Relaxed structures: Pmc21 ScAlN2(110) [wurtzite (10-10)] on Pn-3m SiC2N4(110)

2 cells of ScAlN2(110) on 1 of SiC2N4(110), with [1-10] along [001]; the film is strained by −2.1% and −4.9% in the plane and +4.0% along its normal. The learned potential PET-MAD placed the film on the substrate, for up to three pairs of terminations. DFT then relaxed up to 6 Å on each side of the interface, with the rest of the substrate held and the rest of the film rigid, and the same atoms of each slab alone.

The strained slab of Pmc21 ScAlN2(110) [wurtzite (10-10)] alone (28 Al, 56 N and 28 Sc atoms), relaxed in r2SCAN+rVV10:
112
Lattice="6.6394 0 0 0 9.3895 0 0 0 33.6" pbc="T T F"
Sc 5.076 0.779 7.139
Sc 5.076 5.472 7.139
N 5.133 2.801 7.247
N 5.134 7.494 7.247
N 1.668 2.702 7.351
N 1.668 7.402 7.352
Al 1.75 0.948 7.692
Al 1.751 5.647 7.693
N 0.119 0.354 8.157
Al 0.074 3.155 8.178
N 0.121 5.049 8.156
Al 0.073 7.851 8.179
Sc 3.398 3.084 8.321
Sc 3.4 7.78 8.322
N 3.409 0.559 8.438
N 3.408 5.254 8.437
Sc 6.567 0.715 10.198
N 0.005 2.888 10.158
Sc 6.567 5.409 10.197
N 0.005 7.582 10.158
Al 3.272 0.858 10.37
N 3.169 2.738 10.379
Al 3.272 5.553 10.37
N 3.169 7.432 10.379
N 1.671 0.39 11.172
Al 1.588 3.184 11.23
N 1.671 5.085 11.172
Al 1.588 7.879 11.23
N 4.849 0.552 11.427
Sc 4.889 3.069 11.368
N 4.849 5.247 11.426
Sc 4.889 7.763 11.369
Sc 1.46 0.72 13.204
N 1.504 2.898 13.17
Sc 1.46 5.415 13.204
N 1.504 7.593 13.17
Al 4.744 0.847 13.325
Al 4.744 5.542 13.325
N 4.66 2.742 13.379
N 4.66 7.437 13.379
N 3.183 0.379 14.2
N 3.183 5.074 14.2
Al 3.096 3.189 14.254
Al 3.096 7.884 14.254
N 6.345 0.567 14.407
Sc 6.386 3.069 14.373
N 6.345 5.262 14.407
Sc 6.386 7.764 14.373
Sc 3.051 0.72 16.215
N 3.095 2.898 16.181
Sc 3.051 5.415 16.215
N 3.095 7.593 16.181
Al 6.335 0.847 16.336
Al 6.335 5.542 16.336
N 6.252 2.742 16.389
N 6.252 7.437 16.389
N 4.775 0.379 17.21
N 4.775 5.074 17.21
Al 4.688 3.189 17.265
Al 4.688 7.884 17.265
N 1.297 0.567 17.418
Sc 1.338 3.069 17.384
N 1.297 5.262 17.418
Sc 1.338 7.764 17.384
Sc 4.643 0.72 19.225
N 4.687 2.898 19.192
Sc 4.643 5.415 19.225
N 4.687 7.593 19.192
Al 1.288 0.847 19.346
Al 1.288 5.542 19.346
N 1.204 2.742 19.4
N 1.204 7.437 19.4
N 6.367 0.379 20.221
N 6.367 5.074 20.221
Al 6.279 3.189 20.275
Al 6.279 7.884 20.275
N 2.889 0.567 20.428
Sc 2.93 3.069 20.395
N 2.889 5.262 20.428
Sc 2.93 7.764 20.395
Sc 6.136 0.71 22.225
N 6.181 2.902 22.174
Sc 6.136 5.405 22.225
N 6.181 7.597 22.174
Al 2.799 0.835 22.367
N 2.716 2.741 22.425
Al 2.799 5.53 22.367
N 2.716 7.435 22.425
N 1.218 0.393 23.226
Al 1.115 3.204 23.228
N 1.218 5.088 23.226
Al 1.115 7.899 23.228
N 4.382 0.544 23.439
Sc 4.46 3.052 23.387
N 4.382 5.239 23.439
Sc 4.46 7.747 23.387
N 0.981 2.915 25.163
N 0.981 7.61 25.163
Sc 0.993 0.731 25.282
Sc 0.993 5.426 25.282
Al 4.322 0.806 25.425
N 4.272 2.709 25.433
Al 4.322 5.5 25.425
N 4.272 7.404 25.433
Al 2.642 3.305 25.892
Al 2.642 8 25.892
N 2.725 0.36 26.251
N 2.725 5.055 26.251
N 5.901 0.476 26.373
N 5.901 5.171 26.373
Sc 5.954 3.111 26.462
Sc 5.954 7.805 26.462
